Relaxed point defects in Er2RhSi3 (Fddd)

Each is one defect in a periodic cell, named by the atoms that it adds and removes. Nearby atoms may have rearranged, and its site needn't be the most stable one. Unless it was free, the lattice is the bulk crystal's, which may come from another functional.

One Er vacancy (Er23Rh12Si36), relaxed in r2SCAN:
71
Lattice="0 -6.9995 -7.9413 12.119 6.9995 0 24.238 13.999 15.8826" pbc="T T T"
Si 3.03 -4.082 -5.95
Rh 5.051 -2.916 -5.948
Rh 9.088 -0.584 -5.948
Si 11.108 0.582 -5.95
Er 7.069 -1.75 -3.984
Si 5.043 -0.577 -1.994
Si 9.079 -0.591 -1.995
Si 7.064 0.595 -1.985
Rh 11.073 0.563 -2.011
Si 11.125 2.898 -2.014
Rh 15.185 2.937 -2.011
Si 13.134 4.059 -2.031
Si 17.179 4.091 -1.995
Er 9.119 1.735 -0.025
Er 13.129 1.75 -0.036
Er 5.042 1.752 0
Er 15.136 5.216 -0.015
Er 19.188 5.25 0.002
Er 11.115 5.258 0.01
Si 7.066 2.916 1.986
Si 11.12 2.919 1.969
Si 15.136 2.916 2.003
Si 9.093 4.091 1.988
Rh 13.13 4.085 1.987
Si 17.165 4.096 1.975
Si 13.129 6.416 2.001
Rh 17.167 6.419 1.986
Si 21.212 6.404 1.975
Si 15.147 7.579 1.983
Si 19.183 7.578 1.977
Si 23.241 7.583 2.003
Er 11.107 5.24 3.972
Er 15.153 5.245 3.961
Er 19.188 5.25 3.974
Er 17.18 8.747 3.977
Er 21.215 8.746 3.98
Er 25.248 8.749 3.996
Si 13.124 6.44 5.911
Si 21.2 6.415 5.947
Si 15.133 7.601 5.928
Si 21.215 11.076 5.948
Si 29.295 11.084 5.947
Si 17.158 6.424 5.984
Rh 19.184 7.58 5.959
Si 23.233 7.591 5.971
Si 19.194 9.905 5.956
Rh 23.234 9.918 5.954
Si 27.263 9.908 5.971
Si 25.246 11.098 5.989
Er 21.216 8.747 7.941
Er 17.138 8.765 7.917
Er 23.241 12.282 7.926
Er 25.248 8.749 7.971
Er 27.262 12.241 7.951
Er 31.307 12.249 7.95
Si 19.194 9.921 9.918
Si 23.23 9.919 9.924
Rh 21.21 11.08 9.927
Si 25.248 11.083 9.942
Rh 25.247 13.414 9.928
Si 29.284 13.408 9.929
Si 27.256 14.58 9.911
Si 31.311 14.582 9.927
Er 23.224 12.254 11.902
Er 27.27 12.259 11.913
Er 29.281 15.753 11.921
Er 33.316 15.752 11.919
Si 25.249 13.401 13.931
Rh 27.261 14.581 13.895
Rh 31.312 16.919 13.9
Si 33.338 18.074 13.925
